Relaxed surfaces of HfIrBi (F-43m)

Miller indices refer to the conventional cell with roughly a = 6.4 Å. A slab's termination, or an adsorbate's site, needn't be the most stable one. Unless it was free, the lattice is the bulk crystal's, which may come from another functional.

A (110) slab (7 Bi, 7 Hf and 7 Ir atoms), relaxed in r2SCAN:
21
Lattice="4.5378 0 0 0 6.4174 0 0 0 28.6133" pbc="T T F"
Bi 0 3.388 7.177
Hf 0 0.109 7.681
Ir 2.269 1.594 7.694
Hf 2.269 3.157 9.703
Ir 0 4.816 9.756
Bi 2.269 6.341 9.833
Bi 0 3.179 12.018
Ir 2.269 1.565 12.052
Hf 0 6.39 12.052
Hf 2.269 3.173 14.307
Ir 0 4.779 14.307
Bi 2.269 6.375 14.307
Ir 2.269 1.565 16.562
Bi 0 3.179 16.596
Hf 0 6.39 16.562
Bi 2.269 6.341 18.78
Hf 2.269 3.157 18.91
Ir 0 4.816 18.858
Hf 0 0.109 20.932
Ir 2.269 1.594 20.919
Bi 0 3.388 21.436

A (100) slab (10 Bi, 10 Hf and 10 Ir atoms), relaxed in r2SCAN:
30
Lattice="6.4174 0 0 0 6.4174 0 0 0 31.0434" pbc="T T F"
Ir 1.604 4.813 7.893
Bi 3.433 0.224 8.823
Bi 6.193 2.985 8.823
Hf 3.06 3.357 9.278
Hf 0.148 6.269 9.278
Ir 1.604 1.604 10.74
Ir 4.813 4.813 10.74
Hf 0.002 3.211 12.255
Hf 3.207 6.415 12.255
Bi 6.411 0.006 12.358
Bi 3.215 3.202 12.358
Ir 4.813 1.604 13.915
Ir 1.604 4.813 13.912
Hf 0.002 0 15.522
Bi 3.209 0 15.522
Bi 0 3.209 15.522
Hf 3.207 3.209 15.522
Ir 1.604 1.604 17.132
Ir 4.813 4.813 17.129
Bi 3.215 3.215 18.685
Bi 6.411 6.411 18.685
Hf 3.207 0.003 18.789
Hf 0.002 3.206 18.789
Ir 4.813 1.604 20.304
Ir 1.604 4.813 20.303
Hf 0.148 0.148 21.765
Hf 3.06 3.06 21.765
Bi 6.193 3.433 22.221
Bi 3.433 6.193 22.221
Ir 1.604 1.604 23.15

A (111) slab (4 Bi, 4 Hf and 4 Ir atoms), relaxed in r2SCAN with the first 6 atoms held:
12
Lattice="4.5378 0 0 -2.2689 3.9298 0 0 0 27.9678" pbc="T T F"
Bi 2.269 1.31 11.205
Ir 0 0 12.131
Hf 0 2.62 13.058
Bi 0 0 14.91
Ir 0 2.62 15.836
Hf 2.269 1.31 16.763
Bi 0 2.62 7.537
Ir 2.269 1.31 8.47
Hf 0 0 9.318
Bi 0 2.62 18.623
Ir 2.269 1.31 19.575
Hf 0 0 20.347

A (331) slab (10 Bi, 10 Hf and 10 Ir atoms), relaxed in r2SCAN with the first 12 atoms held:
30
Lattice="4.5378 0 0 2.2689 9.8898 0 0 0 28.9864" pbc="T T F"
Bi 4.538 4.164 11.917
Ir 2.269 2.603 12.285
Hf 4.538 1.041 12.653
Bi 2.269 7.808 13.389
Ir 4.538 6.246 13.757
Hf 2.269 4.685 14.125
Bi 2.269 1.562 14.861
Ir 0 0 15.229
Hf 4.538 8.328 15.597
Bi 4.538 5.205 16.333
Ir 2.269 3.644 16.702
Hf 4.538 2.082 17.07
Bi 4.538 3.081 7.423
Ir 2.269 1.577 8.069
Hf 4.538 0.062 8.393
Bi 2.269 6.853 8.672
Ir 4.538 5.178 9.369
Hf 2.269 3.679 9.669
Bi 2.269 0.483 10.541
Ir 2.269 8.843 10.794
Hf 4.538 7.226 11.099
Bi 2.269 8.841 17.822
Ir 4.538 7.313 18.191
Hf 2.269 5.728 18.577
Bi 2.269 2.513 19.215
Ir 4.538 1.021 19.682
Hf 4.538 9.354 20.002
Ir 2.269 4.64 20.894
Bi 4.538 6.453 21.038
Hf 4.538 3.242 21.198
